Relaxed structures from a DFT study of a regular Al-O bond near the interface of amorphous ZrO2 on amorphous Al2O3

They can include metastable forms and reference structures, such as a clean host or a free molecule. Learned potentials proposed many of the starting structures, and made any amorphous part.

A reaction's end (Al52H2O158Zr40), relaxed in HSE06:
252
Lattice="11 0 0 0 11 0 0 0 23.5601" pbc="T T T"
Al 3.305 7.13 0.078
O 0.714 4.506 0.159
Zr 0.029 6.552 0.178
Zr 4.634 2.236 0.418
Zr 1.103 9.459 0.374
O 9.612 3.083 0.525
O 3.753 5.406 0.549
O 7.092 7.25 0.516
O 2.296 0.141 0.575
Zr 8.124 1.78 0.79
O 10.071 8.272 1.043
Zr 8.023 8.921 1.033
Zr 4.476 9.979 1.05
O 1.643 7.56 1.289
O 4.369 7.755 1.435
O 8.579 10.933 1.378
O 7.419 4.986 1.579
O 0.868 1.95 1.677
O 6.303 9.813 1.744
Zr 5.347 5.775 1.89
O 4.328 1.052 1.983
O 4.994 3.649 2.005
O 10.223 5.846 2.102
Zr 0.009 3.81 2.163
O 0.732 9.823 2.369
O 6.944 1.601 2.531
O 3.304 9.841 2.696
Zr 2.085 0.581 2.751
Zr 10.625 8.082 3.039
O 1.598 4.326 3.112
O 8.488 8.947 3.089
Zr 2.966 7.907 3.247
Zr 8.285 5.344 3.364
O 3.928 6.117 3.376
O 6.653 6.702 3.356
Zr 7.429 10.79 3.44
Zr 5.195 2.354 3.57
O 9.486 3.615 3.554
O 1.223 7.119 3.928
O 9.101 0.755 4.111
O 3.31 1.56 4.112
O 6.947 3.926 4.189
O 9.38 6.957 4.359
O 6.051 9.558 4.429
O 0.998 0.731 4.458
Zr 2.707 4.948 4.613
O 4.433 3.868 4.715
Zr 7.468 7.964 4.828
O 10.858 8.98 4.949
O 6.533 1.404 5.049
Zr 8.349 2.497 4.968
O 3.471 8.374 5.14
Zr 10.389 10.861 5.476
O 8.427 9.76 5.581
O 1.851 3.375 5.662
O 7.499 5.999 5.671
Zr 2.35 1.382 5.956
Zr 5.854 4.715 5.988
Zr 10.947 7.171 6.014
O 1.657 5.917 6.136
Zr 4.8 9.452 6.121
O 9.993 1.909 6.241
O 4.172 0.42 6.305
O 10.267 5.193 6.28
O 4.196 5.874 6.467
O 7.774 3.513 6.639
O 6.528 8.334 6.618
O 1.288 10.864 6.77
O 4.939 3.243 7.22
Zr 0.804 4.144 7.21
Zr 8.529 5.317 7.405
O 1.135 8.091 7.412
Zr 5.728 1.389 7.542
O 9.374 7.399 7.511
Zr 7.828 9.711 7.53
O 9.917 10.469 7.544
Zr 2.909 6.904 7.638
O 7.761 0.828 7.68
O 1.583 2.314 7.911
O 3.783 8.727 7.941
O 5.829 10.329 7.928
O 6.471 5.271 7.974
Zr 9.577 1.586 8.222
O 10.094 3.694 8.382
Zr 0.726 9.86 8.421
O 1.582 5.479 8.532
O 4.002 0.992 8.892
Zr 5.156 4.233 9.052
O 6.165 2.429 9.308
O 8.736 5.624 9.393
O 0.007 0.72 9.513
O 4.144 6.055 9.473
O 8.371 9.308 9.452
Zr 4.299 10.025 9.525
O 3.243 3.61 9.695
Zr 2.254 1.743 9.762
O 2.185 10.425 9.765
Zr 9.425 7.476 9.923
O 0.061 8.671 10.011
O 8.996 2.189 10.078
O 5.732 8.521 10.17
O 2.317 7.391 10.313
Zr 9.695 4.097 10.435
Zr 2.273 5.309 10.448
O 0.843 3.852 10.669
O 5.789 10.986 10.677
Zr 4.444 7.331 11.138
Zr 7.254 9.665 11.143
Zr 5.562 1.909 11.18
O 5.451 4.041 11.166
O 10.374 6.108 11.261
Zr 10.18 0.93 11.457
O 3.643 1.607 11.458
O 8.28 7.858 11.492
O 3.629 9.159 11.453
Zr 1.523 8.945 11.561
O 1.236 1.525 11.745
O 8.018 4.505 11.722
O 8.231 0.341 11.922
O 10.122 2.858 12.22
O 3.23 5.916 12.207
O 10.947 10.138 12.239
Al 6.392 4.869 12.345
O 6.095 6.594 12.284
Al 0.83 3.298 12.399
H 8.635 4.584 12.506
Al 2.668 1.258 12.929
O 6.469 2.048 12.98
Al 10.622 6.367 13.018
O 1.078 7.5 13.019
Al 7.493 7.474 13.101
O 6.885 9.179 13.113
O 0.716 4.905 13.293
O 2.086 10.47 13.389
H 9.406 4.754 13.506
Al 8.078 1.182 13.563
O 2.158 2.935 13.558
O 4.191 0.669 13.824
O 9.856 0.752 13.813
Al 2.608 6.582 13.768
O 9.045 6.989 13.892
Al 0.315 10.639 14.04
O 6.672 4.561 14.084
O 3.499 8.148 14.117
Al 5.607 1.461 14.44
Al 3.546 10.011 14.426
Al 8.351 4.254 14.562
O 4.399 5.783 14.638
O 6.969 0.347 14.738
O 8.538 2.564 14.661
Al 1.496 4.106 14.879
O 6.675 7.445 14.905
Al 6.791 9.559 14.865
O 0.871 1.166 15.072
Al 10.247 2.035 15.136
Al 4.828 7.469 15.156
Al 5.381 4.556 15.341
O 1.966 5.84 15.294
O 5.09 9.485 15.433
O 10.829 9.621 15.402
O 10.786 3.783 15.529
O 5.249 2.754 15.616
Al 8.343 7.284 15.823
O 8.234 9.159 15.827
O 8.453 5.201 16.034
O 3.059 10.811 15.959
Al 2.179 1.334 16.236
O 2.368 3.185 16.184
O 10.055 7.034 16.406
O 9.708 1.161 16.566
Al 9.303 10.381 16.584
Al 10.297 5.188 16.682
Al 0.081 8.441 16.698
O 4.269 7.266 16.834
Al 2.337 6.261 17.02
O 5.826 4.878 17.077
Al 4.34 10.284 17.157
Al 5.549 2.373 17.397
O 1.643 7.912 17.368
O 5.342 0.681 17.566
O 7.279 2.903 17.573
Al 7.598 4.838 17.589
O 0.784 5.467 17.575
O 7.411 7.006 17.589
Al 8.53 1.675 17.75
O 10.346 9.657 17.832
O 8.009 10.999 17.8
O 2.479 1.534 17.941
Al 5.656 7.539 17.908
Al 2.518 3.374 17.98
O 3.192 5.141 18.124
O 5.547 9.265 18.08
O 9.604 4.44 18.18
O 2.99 10.059 18.393
O 4.411 3.13 18.606
Al 4.885 4.949 18.665
Al 6.799 10.27 18.813
Al 2.143 8.653 18.896
O 1.153 3.512 19.165
O 9.145 2.054 19.328
Al 0.163 5.02 19.251
O 7.605 5.133 19.34
O 5.334 6.571 19.325
Al 2.671 0.49 19.446
Al 8.005 6.993 19.447
Al 10.684 10.358 19.427
O 7.59 8.857 19.62
O 0.844 0.616 19.741
O 9.718 6.92 19.703
Al 8.801 3.833 19.79
O 0.697 8.988 19.863
O 1.107 6.225 20.206
O 3.045 7.897 20.176
O 6.663 0.403 20.263
Al 0.976 2.276 20.41
O 2.729 1.975 20.485
O 5.295 4.438 20.461
Al 3.941 3.202 20.599
Al 0.013 7.559 20.627
O 9.431 10.767 20.567
Al 8.233 1.257 20.688
O 10.237 4.223 20.77
O 3.723 10.614 20.757
O 7.782 3.008 21.015
Al 2.686 6.296 21.025
Al 5.729 6.092 21.153
O 7.25 7.007 21.169
Al 7.227 8.742 21.346
Al 5.244 0.272 21.444
O 2.949 4.512 21.364
Al 3.951 8.864 21.391
O 5.036 2.221 21.61
O 5.64 9.372 21.699
Al 6.356 3.46 21.835
O 4.32 6.941 21.935
O 0.437 2.399 22.117
O 0.086 8.069 22.334
Al 9.501 10.631 22.321
O 8.442 1.018 22.467
Al 10.334 3.846 22.569
O 6.401 5.075 22.556
O 8.368 9.301 22.574
O 1.949 6.345 22.685
O 9.409 5.504 22.962
Al 2.48 4.542 23.131
O 3.109 8.917 23.057
O 0.036 10.944 23.079
O 5.065 0.344 23.225
Al 1.257 1.533 23.506
O 6.564 2.704 23.495
O 2.759 2.773 23.455
Al 7.734 5.718 23.51
